Relaxed surfaces of Al8Si (I4/mmm)

Miller indices refer to the conventional cell with roughly a = 8.5 Å, c = 4.0 Å. A slab's termination, or an adsorbate's site, needn't be the most stable one. Unless it was free, the lattice is the bulk crystal's, which may come from another functional.

A (301) slab (40 Al and 5 Si atoms), relaxed in r2SCAN:
45
Lattice="8.403 0 0 4.2015 7.3092 0 0 0 23.1034" pbc="T T F"
Al 1.422 0.815 6.882
Al 6.98 0.815 6.882
Al 8.403 3.238 6.875
Al 2.813 3.258 6.908
Al 5.589 3.258 6.908
Al 4.201 5.676 6.88
Al 7.008 5.695 6.896
Al 9.798 5.695 6.896
Si 4.201 0.863 6.99
Al 2.799 1.635 9.234
Al 5.604 1.635 9.234
Al 8.403 1.627 9.229
Al 6.999 4.058 9.226
Al 9.807 4.058 9.226
Al 5.596 6.501 9.241
Al 8.403 6.498 9.222
Al 11.21 6.501 9.241
Si 4.201 4.082 9.262
Al 2.809 4.877 11.542
Al 5.594 4.877 11.542
Si 0 0 11.552
Al 2.796 0 11.552
Al 5.607 0 11.552
Al 4.201 2.439 11.553
Al 7.01 2.432 11.561
Al 9.796 2.432 11.561
Al 8.403 4.871 11.551
Si 8.403 3.228 13.842
Al 1.394 0.808 13.863
Al 4.201 0.811 13.881
Al 7.009 0.808 13.863
Al 2.798 3.251 13.877
Al 5.605 3.251 13.877
Al 4.201 5.682 13.875
Al 7 5.674 13.87
Al 9.806 5.674 13.87
Si 8.403 6.446 16.114
Al 2.806 1.614 16.207
Al 5.597 1.614 16.207
Al 8.403 1.633 16.223
Al 4.201 4.071 16.229
Al 7.015 4.052 16.195
Al 9.791 4.052 16.195
Al 5.624 6.494 16.221
Al 11.182 6.494 16.221

A (301) slab with Al18 beyond the crystal's formula (82 Al and 8 Si atoms), relaxed in r2SCAN:
90
Lattice="8.4307 0 0 0.0554 14.5703 0 0 0 23.1034" pbc="T T F"
Al 2.813 1.626 6.894
Al 5.636 1.632 6.908
Al 8.426 1.648 6.898
Al 4.247 4.042 6.925
Al 1.422 4.054 6.934
Al 2.829 6.449 6.911
Al 5.667 6.442 6.895
Al 0.036 6.454 6.924
Al 1.441 8.896 6.903
Al 4.25 8.893 6.889
Al 7.067 8.887 6.888
Al 2.858 11.327 6.902
Al 5.67 11.34 6.922
Al 8.471 11.329 6.902
Al 1.456 13.763 6.889
Al 4.284 13.762 6.919
Al 7.073 13.768 6.909
Si 7.086 4.061 7.031
Al 1.407 0.808 9.243
Al 4.223 0.796 9.24
Al 2.819 3.239 9.248
Al 5.636 3.231 9.249
Al 7.059 5.671 9.25
Al 0.033 8.081 9.239
Al 2.849 8.084 9.246
Al 5.654 8.087 9.239
Al 1.44 10.516 9.241
Al 4.265 10.522 9.24
Al 7.06 10.519 9.237
Al 2.866 12.956 9.238
Al 8.475 12.954 9.246
Al 7.034 0.802 9.257
Al 0.025 3.24 9.253
Si 1.438 5.669 9.27
Al 4.235 5.666 9.259
Si 5.689 12.959 9.251
Al 1.44 7.279 11.544
Al 2.847 9.702 11.546
Al 8.464 9.711 11.546
Al 4.267 12.147 11.544
Al 1.44 12.152 11.546
Al 7.072 12.154 11.539
Al 5.685 14.567 11.548
Si 0 0 11.552
Al 2.801 0.003 11.555
Al 1.414 2.417 11.565
Al 4.219 2.423 11.559
Al 7.046 2.418 11.558
Al 0.022 4.86 11.557
Al 2.829 4.865 11.551
Al 5.639 4.868 11.557
Si 4.243 7.285 11.552
Al 7.046 7.291 11.56
Al 5.657 9.705 11.552
Al 4.251 8.904 13.844
Si 7.048 8.901 13.834
Al 1.452 13.768 13.846
Al 0.011 1.616 13.857
Si 2.797 1.611 13.852
Al 5.62 1.614 13.865
Al 4.221 4.049 13.864
Al 1.426 4.051 13.867
Al 7.046 4.054 13.863
Al 2.832 6.483 13.865
Al 5.638 6.486 13.857
Al 8.453 6.489 13.865
Al 1.427 8.899 13.854
Al 2.85 11.339 13.854
Al 5.667 11.331 13.856
Al 8.461 11.331 13.851
Al 4.263 13.775 13.864
Al 7.079 13.763 13.861
Si 1.4 10.509 16.072
Al 1.413 0.803 16.194
Al 4.202 0.809 16.184
Al 7.03 0.808 16.215
Al 0.015 3.241 16.201
Al 2.816 3.231 16.181
Al 5.628 3.243 16.201
Al 1.419 5.683 16.216
Al 4.236 5.677 16.214
Al 7.045 5.674 16.2
Al 2.819 8.128 16.209
Al 5.657 8.122 16.192
Al 8.45 8.116 16.179
Al 4.239 10.529 16.178
Al 7.064 10.516 16.169
Al 0.06 12.922 16.205
Al 2.85 12.939 16.195
Al 5.674 12.944 16.21

A (301) slab with Al18 beyond the crystal's formula (42 Al and 3 Si atoms), relaxed in r2SCAN:
45
Lattice="8.403 0 0 4.2015 7.3092 0 0 0 23.1034" pbc="T T F"
Al 1.403 0.813 6.875
Al 4.201 0.814 6.893
Al 7 0.813 6.875
Al 8.403 3.25 6.883
Al 2.807 3.257 6.902
Al 5.596 3.257 6.902
Al 4.201 5.678 6.897
Al 7.001 5.685 6.893
Al 9.805 5.685 6.893
Al 2.801 1.635 9.239
Al 5.602 1.635 9.239
Al 8.403 1.627 9.232
Si 4.201 4.077 9.236
Al 6.995 4.059 9.232
Al 9.811 4.059 9.232
Al 5.596 6.498 9.245
Al 8.403 6.491 9.239
Al 11.21 6.498 9.245
Si 0 0 11.552
Al 2.792 0 11.552
Al 5.611 0 11.552
Al 4.201 2.442 11.553
Al 7.01 2.432 11.551
Al 9.796 2.432 11.551
Al 2.809 4.878 11.553
Al 5.594 4.878 11.553
Al 8.403 4.867 11.551
Al 1.394 0.812 13.858
Al 4.201 0.818 13.864
Al 7.009 0.812 13.858
Si 8.403 3.232 13.867
Al 2.793 3.25 13.872
Al 5.61 3.25 13.872
Al 4.201 5.682 13.871
Al 7.002 5.674 13.865
Al 9.804 5.674 13.865
Al 2.8 1.624 16.21
Al 5.603 1.624 16.21
Al 8.403 1.631 16.206
Al 4.201 4.059 16.22
Al 7.009 4.052 16.201
Al 9.797 4.052 16.201
Al 5.605 6.496 16.228
Al 8.403 6.495 16.211
Al 11.201 6.496 16.228

A (301) slab with Al6Si beyond the crystal's formula (78 Al and 10 Si atoms), relaxed in r2SCAN:
88
Lattice="8.4307 0 0 0.0554 14.5703 0 0 0 23.1034" pbc="T T F"
Al 2.807 1.595 6.882
Al 5.629 1.617 6.924
Al 8.433 1.615 6.901
Al 4.243 4.036 6.938
Al 2.806 6.427 6.945
Al 5.656 6.438 6.91
Al 1.427 8.903 6.903
Al 4.211 8.919 6.907
Al 0.056 11.288 6.897
Al 5.663 11.319 6.947
Al 1.466 13.718 6.901
Al 4.289 13.736 6.941
Al 7.08 13.765 6.91
Al 1.397 4.035 6.962
Al 8.431 6.446 6.958
Si 2.909 11.379 7.047
Si 7.05 3.992 7.061
Al 1.401 0.797 9.236
Al 4.226 0.788 9.242
Al 2.843 8.09 9.248
Al 5.664 8.098 9.209
Al 8.444 8.091 9.217
Al 1.444 10.516 9.222
Al 4.269 10.519 9.247
Al 7.066 10.502 9.212
Al 8.473 12.937 9.237
Al 7.033 0.781 9.268
Al 0.022 3.215 9.271
Al 2.815 3.237 9.251
Al 5.623 3.215 9.266
Si 1.428 5.681 9.275
Al 4.239 5.668 9.271
Al 7.047 5.665 9.26
Si 5.7 12.932 9.261
Al 2.874 12.96 9.254
Al 2.803 0.01 11.55
Al 1.436 7.285 11.525
Al 2.849 9.712 11.534
Al 8.466 9.714 11.544
Al 4.275 12.148 11.537
Al 7.068 12.145 11.518
Al 1.447 12.156 11.534
Si 0 0 11.552
Al 1.418 2.425 11.586
Al 4.212 2.422 11.566
Al 7.039 2.415 11.57
Al 0.02 4.857 11.559
Al 2.828 4.868 11.55
Al 5.638 4.858 11.57
Si 4.243 7.285 11.552
Al 7.05 7.286 11.579
Al 5.658 9.702 11.553
Al 5.683 14.561 11.554
Si 2.786 1.639 13.842
Al 5.613 1.61 13.85
Al 1.44 8.905 13.843
Al 4.247 8.903 13.833
Si 7.058 8.89 13.829
Al 2.863 11.356 13.837
Al 8.464 11.356 13.832
Al 1.453 13.789 13.835
Al 0.013 1.633 13.867
Al 1.42 4.069 13.891
Al 4.217 4.051 13.857
Al 7.043 4.054 13.881
Al 0.042 6.48 13.886
Al 2.822 6.473 13.895
Al 5.643 6.48 13.855
Al 5.671 11.333 13.852
Al 4.26 13.782 13.862
Al 7.085 13.773 13.868
Si 1.436 10.579 16.042
Si 5.577 3.191 16.056
Al 0.055 8.124 16.145
Al 7.089 10.535 16.141
Al 1.407 0.806 16.193
Al 4.197 0.834 16.163
Al 7.02 0.852 16.202
Al 2.823 3.251 16.157
Al 8.431 3.282 16.207
Al 4.275 5.651 16.197
Al 7.059 5.667 16.2
Al 2.83 8.132 16.194
Al 5.68 8.143 16.158
Al 4.244 10.534 16.166
Al 0.053 12.955 16.202
Al 2.857 12.954 16.179
Al 5.679 12.975 16.222

A (301) slab with Si2 beyond the crystal's formula (80 Al and 12 Si atoms), relaxed in r2SCAN:
92
Lattice="8.4307 0 0 0.0554 14.5703 0 0 0 27.6719" pbc="T T F"
Si 8.373 0.032 7.349
Al 0.082 1.733 9.128
Al 6.993 13.69 9.126
Al 1.522 13.754 9.116
Al 5.655 1.684 9.237
Al 1.476 4.096 9.196
Al 4.273 4.087 9.221
Al 7.047 4.106 9.192
Al 0.041 6.528 9.186
Al 2.858 6.497 9.172
Al 5.679 6.519 9.195
Al 1.469 8.908 9.228
Al 4.279 8.903 9.206
Al 2.873 11.303 9.208
Al 5.698 11.261 9.203
Al 4.259 13.82 9.216
Si 7.126 8.921 9.317
Al 0.086 11.282 9.257
Si 2.958 1.715 9.353
Al 1.443 0.83 11.482
Al 7.05 0.834 11.487
Al 0.038 3.257 11.514
Al 2.864 3.281 11.55
Al 1.456 5.691 11.531
Al 4.268 5.688 11.53
Al 7.088 5.687 11.535
Al 2.862 8.117 11.535
Al 5.685 8.11 11.533
Al 4.289 10.547 11.548
Al 0.076 12.961 11.484
Al 2.884 12.971 11.523
Al 5.703 12.969 11.529
Al 4.264 0.842 11.557
Si 5.667 3.291 11.575
Al 0.076 8.115 11.551
Al 7.105 10.539 11.565
Si 1.503 10.552 11.574
Al 0.037 0.018 13.808
Al 2.848 0.015 13.816
Al 5.66 0.007 13.831
Al 4.256 2.449 13.845
Al 7.073 2.447 13.807
Al 1.443 2.454 13.822
Si 0.055 4.878 13.836
Al 5.689 4.869 13.821
Al 4.285 7.307 13.827
Al 7.099 7.302 13.85
Al 2.882 9.749 13.841
Al 1.485 12.158 13.82
Si 4.298 12.163 13.836
Al 2.853 4.887 13.851
Al 1.469 7.309 13.865
Al 0.074 9.738 13.864
Al 5.694 9.741 13.856
Al 7.112 12.169 13.852
Al 0.035 1.641 16.121
Al 2.856 1.646 16.139
Al 5.679 1.639 16.137
Al 1.453 4.069 16.137
Al 4.274 4.068 16.142
Al 7.085 4.065 16.141
Si 2.874 6.465 16.097
Al 5.677 6.475 16.122
Al 4.278 8.914 16.115
Al 2.894 11.358 16.143
Al 5.713 11.355 16.149
Al 1.492 13.787 16.107
Al 4.308 13.779 16.124
Si 7.094 13.774 16.098
Al 0.073 6.499 16.158
Al 1.492 8.922 16.185
Al 7.099 8.926 16.19
Al 0.091 11.366 16.188
Si 5.584 8.041 18.319
Si 1.415 0.835 18.355
Al 7.073 0.848 18.444
Al 2.886 8.072 18.435
Al 0.08 13.044 18.415
Al 4.263 0.853 18.466
Al 0.07 3.228 18.486
Al 2.862 3.237 18.477
Al 5.683 3.259 18.5
Al 1.495 5.65 18.48
Al 4.269 5.669 18.451
Al 7.066 5.66 18.476
Al 8.46 8.023 18.544
Al 4.338 10.507 18.456
Al 1.604 10.636 18.546
Al 5.724 13.024 18.464
Al 2.898 13.065 18.469
Al 7.074 10.572 18.556
Si 0.169 9.724 20.323

A (301) slab with Al2 beyond the crystal's formula (82 Al and 10 Si atoms), relaxed in r2SCAN:
92
Lattice="8.4307 0 0 0.0554 14.5703 0 0 0 27.6565" pbc="T T F"
Al 0.584 1.034 7.406
Al 2.753 0.049 9.074
Al 7.188 2.408 9.08
Al 4.364 2.46 9.173
Al 0.094 4.947 9.225
Al 2.953 4.942 9.234
Al 5.745 4.872 9.182
Al 1.5 7.316 9.228
Al 7.09 7.317 9.219
Al 0.054 9.689 9.192
Al 2.899 9.684 9.175
Al 5.665 9.686 9.192
Al 1.471 12.08 9.187
Al 4.253 12.145 9.161
Al 7.034 12.05 9.187
Al 5.646 14.552 9.189
Al 1.615 2.606 9.26
Si 4.336 7.322 9.307
Si 8.365 14.228 9.359
Al 0.052 1.636 11.495
Si 2.868 1.612 11.474
Al 5.679 1.63 11.499
Al 4.293 4.044 11.545
Al 7.09 4.048 11.512
Al 5.696 6.474 11.527
Al 1.468 8.903 11.547
Al 4.287 8.915 11.526
Si 7.096 8.914 11.548
Al 0.059 11.289 11.543
Al 2.88 11.326 11.517
Al 5.68 11.329 11.518
Al 1.481 13.743 11.492
Al 4.262 13.781 11.49
Al 1.472 4.074 11.568
Al 0.051 6.504 11.556
Al 2.876 6.487 11.556
Al 7.066 13.747 11.551
Al 1.438 0.826 13.787
Al 4.239 0.837 13.802
Al 7.038 0.836 13.812
Al 2.862 3.247 13.824
Al 0.023 3.257 13.833
Si 5.657 3.252 13.828
Al 4.277 5.668 13.845
Al 0.064 8.118 13.843
Al 2.87 8.125 13.844
Al 5.696 8.111 13.818
Si 1.47 10.537 13.828
Al 4.283 10.543 13.831
Al 7.087 10.531 13.826
Al 0.069 12.949 13.812
Al 2.876 12.956 13.813
Al 5.675 12.964 13.838
Al 1.446 5.678 13.87
Al 7.076 5.667 13.854
Al 0.008 0.017 16.1
Al 2.834 0 16.1
Al 5.619 0.03 16.13
Al 1.412 2.43 16.089
Al 4.225 2.456 16.144
Al 7.022 2.46 16.111
Al 4.304 7.327 16.105
Al 0.059 9.749 16.14
Al 5.69 9.745 16.139
Al 2.881 9.785 16.114
Al 1.471 12.171 16.11
Si 4.275 12.16 16.109
Al 7.083 12.159 16.13
Al 2.832 4.868 16.161
Al 5.636 4.874 16.158
Si 8.447 4.892 16.182
Al 1.458 7.331 16.164
Al 7.109 7.294 16.167
Si 3.005 6.846 18.298
Si 7.034 13.752 18.35
Al 2.79 1.557 18.431
Al 8.362 1.562 18.422
Al 1.27 3.898 18.397
Al 1.44 13.759 18.429
Al 4.28 13.757 18.438
Al 5.57 1.632 18.474
Al 6.951 4.044 18.483
Al 5.724 6.523 18.468
Al 7.117 8.93 18.495
Al 1.468 8.994 18.47
Al 4.337 9.024 18.469
Al 2.886 11.386 18.465
Al 5.705 11.388 18.465
Al 8.471 11.39 18.482
Al 4.127 4.096 18.577
Al 0.131 6.455 18.583
Al 2.3 5.47 20.25

A (301) slab with Al16 beyond the crystal's formula (80 Al and 8 Si atoms), relaxed in r2SCAN:
88
Lattice="8.4307 0 0 0.0554 14.5703 0 0 0 23.1034" pbc="T T F"
Al 2.8 1.649 6.902
Al 5.617 1.616 6.927
Al 8.421 1.639 6.909
Al 4.241 4.043 6.942
Al 1.409 4.063 6.943
Al 2.818 6.444 6.937
Al 0.034 6.472 6.936
Al 5.643 6.453 6.913
Al 1.451 8.91 6.931
Al 4.231 8.909 6.915
Al 7.046 8.86 6.899
Al 8.444 11.34 6.921
Al 5.665 11.355 6.945
Al 1.45 13.761 6.917
Al 4.268 13.756 6.943
Al 7.058 13.781 6.927
Si 7.074 4.07 7.053
Al 1.404 0.804 9.244
Al 5.627 3.227 9.244
Al 5.641 8.096 9.24
Al 1.449 10.53 9.22
Al 4.239 10.535 9.222
Al 7.057 10.526 9.245
Al 2.866 12.934 9.219
Al 4.219 0.79 9.252
Al 7.03 0.803 9.274
Al 0.034 3.239 9.257
Al 2.813 3.245 9.262
Si 1.432 5.668 9.284
Al 4.23 5.666 9.279
Al 7.053 5.687 9.252
Al 0.032 8.09 9.251
Al 2.842 8.091 9.258
Si 5.691 12.983 9.26
Al 8.472 12.954 9.253
Al 1.443 7.269 11.54
Al 5.652 9.712 11.536
Al 8.467 9.715 11.542
Al 4.272 12.152 11.534
Al 7.067 12.159 11.531
Al 2.855 14.564 11.54
Si 0 0 11.552
Al 5.631 0.006 11.563
Al 1.42 2.411 11.572
Al 4.214 2.418 11.569
Al 7.046 2.424 11.55
Al 0.02 4.855 11.562
Al 2.834 4.859 11.567
Al 5.645 4.869 11.551
Si 4.243 7.285 11.552
Al 7.043 7.301 11.564
Al 2.841 9.701 11.552
Al 1.44 12.147 11.553
Si 2.795 1.588 13.843
Al 5.645 6.48 13.845
Al 4.257 8.904 13.825
Si 7.054 8.902 13.819
Al 5.673 11.325 13.841
Al 8.452 11.331 13.846
Al 1.456 13.767 13.83
Al 0.014 1.616 13.851
Al 5.62 1.636 13.884
Al 1.429 4.044 13.858
Al 4.247 4.035 13.881
Al 7.037 4.04 13.884
Al 2.845 6.474 13.864
Al 8.454 6.48 13.853
Al 1.433 8.883 13.851
Al 2.859 11.343 13.859
Al 4.267 13.78 13.851
Al 7.082 13.766 13.86
Si 1.412 10.5 16.05
Al 1.428 0.79 16.177
Al 4.219 0.814 16.161
Al 7.036 0.809 16.186
Al 0.042 3.23 16.183
Al 2.821 3.215 16.158
Al 1.44 5.711 16.205
Al 4.255 5.662 16.188
Al 7.035 5.66 16.173
Al 2.843 8.118 16.191
Al 5.668 8.127 16.167
Al 8.452 8.098 16.168
Al 4.245 10.527 16.161
Al 7.077 10.507 16.161
Al 0.065 12.932 16.194
Al 5.686 12.921 16.202
Al 2.869 12.954 16.176

A (301) slab with Al2Si2 beyond the crystal's formula (82 Al and 12 Si atoms), relaxed in r2SCAN:
94
Lattice="8.4307 0 0 0.0554 14.5703 0 0 0 27.6719" pbc="T T F"
Si 0.169 0.03 7.287
Al 2.611 0.479 7.385
Al 0.129 1.728 9.113
Al 4.313 13.747 9.099
Al 7.082 13.717 9.082
Al 5.697 1.702 9.228
Al 7.1 4.109 9.177
Al 1.483 4.168 9.196
Al 4.34 4.176 9.215
Al 0.062 6.548 9.194
Al 2.893 6.521 9.182
Al 5.719 6.545 9.2
Al 1.481 8.888 9.225
Al 4.313 8.904 9.248
Al 5.715 11.295 9.205
Si 2.998 1.98 9.347
Si 7.108 8.904 9.342
Al 0.067 11.218 9.265
Al 2.886 11.242 9.251
Al 1.462 13.577 9.26
Al 1.459 0.839 11.454
Al 4.274 0.84 11.493
Al 7.09 0.827 11.455
Al 0.055 3.272 11.525
Si 5.709 3.292 11.534
Al 1.469 5.708 11.541
Al 4.285 5.699 11.537
Al 7.096 5.693 11.541
Al 0.064 12.951 11.516
Al 2.928 12.974 11.521
Al 5.708 12.97 11.507
Al 2.884 3.315 11.576
Al 0.086 8.126 11.563
Al 2.869 8.111 11.556
Al 5.694 8.11 11.563
Si 1.475 10.519 11.573
Al 4.297 10.546 11.584
Al 7.092 10.541 11.584
Al 0.045 0.023 13.777
Al 2.854 0.019 13.797
Al 5.661 0.009 13.809
Al 1.446 2.447 13.819
Al 4.268 2.448 13.813
Al 7.071 2.444 13.797
Si 0.055 4.878 13.836
Al 5.686 4.861 13.818
Al 1.497 12.155 13.802
Si 4.298 12.163 13.836
Al 2.855 4.895 13.854
Al 1.47 7.312 13.874
Al 4.274 7.308 13.859
Al 7.095 7.309 13.853
Al 0.066 9.733 13.895
Al 2.881 9.747 13.862
Al 5.688 9.737 13.875
Al 7.1 12.172 13.87
Al 0.025 1.63 16.109
Al 2.847 1.646 16.109
Al 5.672 1.645 16.116
Al 7.072 4.048 16.131
Al 1.446 4.063 16.13
Al 4.256 4.057 16.135
Al 5.658 6.441 16.095
Al 0.056 6.484 16.147
Si 2.833 6.464 16.138
Al 1.505 13.785 16.088
Al 4.3 13.78 16.088
Si 7.121 13.807 16.099
Al 1.452 8.929 16.216
Al 4.267 8.916 16.179
Al 7.082 8.917 16.218
Al 0.102 11.375 16.156
Al 2.889 11.356 16.164
Al 5.669 11.352 16.151
Si 1.433 0.852 18.33
Si 5.543 7.776 18.325
Al 4.228 0.852 18.424
Al 7.06 0.868 18.447
Al 2.845 8.054 18.444
Al 7.134 10.749 18.412
Al 0.099 13.108 18.407
Al 5.711 13.085 18.421
Al 0.049 3.208 18.478
Al 2.822 3.211 18.472
Al 5.648 3.235 18.49
Al 1.442 5.647 18.495
Al 4.201 5.58 18.457
Al 7.058 5.588 18.476
Al 2.882 13.031 18.467
Al 8.412 8.028 18.559
Al 1.515 10.609 18.59
Al 4.284 10.58 18.572
Al 5.93 9.277 20.287
Si 8.373 9.726 20.385

A (301) slab (80 Al and 10 Si atoms), relaxed in r2SCAN:
90
Lattice="8.403 0 0 0 14.6184 0 0 0 27.6719" pbc="T T F"
Si 0 14.593 7.361
Al 1.452 0.897 9.137
Al 6.951 0.897 9.137
Al 2.784 3.329 9.221
Al 5.619 3.329 9.221
Al 1.399 5.74 9.238
Al 4.201 5.704 9.19
Al 7.004 5.74 9.238
Al 0 8.099 9.237
Al 2.801 8.155 9.215
Al 5.602 8.155 9.215
Al 1.421 10.53 9.22
Al 6.982 10.53 9.22
Al 0 12.914 9.156
Al 4.201 0.842 9.259
Al 2.851 13.007 9.253
Al 5.552 13.007 9.253
Si 0 3.402 9.395
Al 0 1.666 11.489
Al 2.795 1.685 11.547
Al 5.608 1.685 11.547
Al 4.201 4.111 11.545
Al 2.791 6.542 11.539
Al 5.612 6.542 11.539
Al 1.388 8.964 11.549
Al 4.201 8.996 11.497
Al 7.015 8.964 11.549
Al 0 11.411 11.526
Al 2.819 11.397 11.536
Al 5.584 11.397 11.536
Al 1.419 13.846 11.495
Si 4.201 13.836 11.547
Al 6.984 13.846 11.495
Al 1.41 4.139 11.57
Al 6.993 4.139 11.57
Si 0 6.575 11.607
Al 0 0.052 13.813
Al 2.808 0.051 13.805
Al 5.595 0.051 13.805
Al 1.388 2.479 13.836
Si 4.201 2.479 13.836
Al 7.015 2.479 13.836
Al 4.201 7.35 13.819
Si 0 9.788 13.836
Al 2.771 9.788 13.836
Al 5.632 9.788 13.836
Al 1.389 12.229 13.82
Al 7.014 12.229 13.82
Al 0 4.906 13.859
Al 2.808 4.907 13.867
Al 5.595 4.907 13.867
Al 1.389 7.347 13.852
Al 7.014 7.347 13.852
Al 4.201 12.226 13.853
Al 1.41 0.819 16.102
Al 4.201 0.847 16.127
Al 6.993 0.819 16.102
Al 2.795 3.273 16.125
Al 5.608 3.273 16.125
Si 4.201 5.74 16.125
Al 0 8.166 16.145
Al 2.819 8.18 16.136
Al 5.584 8.18 16.136
Al 1.388 10.612 16.123
Al 7.015 10.612 16.123
Si 0 13.001 16.065
Al 2.791 13.035 16.133
Al 5.612 13.035 16.133
Al 0 3.292 16.183
Al 1.419 5.73 16.177
Al 6.984 5.73 16.177
Al 4.201 10.581 16.175
Si 0 1.556 18.277
Al 4.201 4.116 18.413
Al 2.851 6.569 18.419
Al 5.552 6.569 18.419
Al 0 11.478 18.435
Al 1.399 13.837 18.434
Al 7.004 13.837 18.434
Al 2.784 1.629 18.451
Al 5.619 1.629 18.451
Al 1.452 4.061 18.535
Al 6.951 4.061 18.535
Al 0 6.663 18.516
Al 1.421 9.046 18.452
Al 6.982 9.046 18.452
Al 2.801 11.422 18.457
Al 5.602 11.422 18.457
Al 4.201 13.872 18.482
Si 0 4.983 20.311
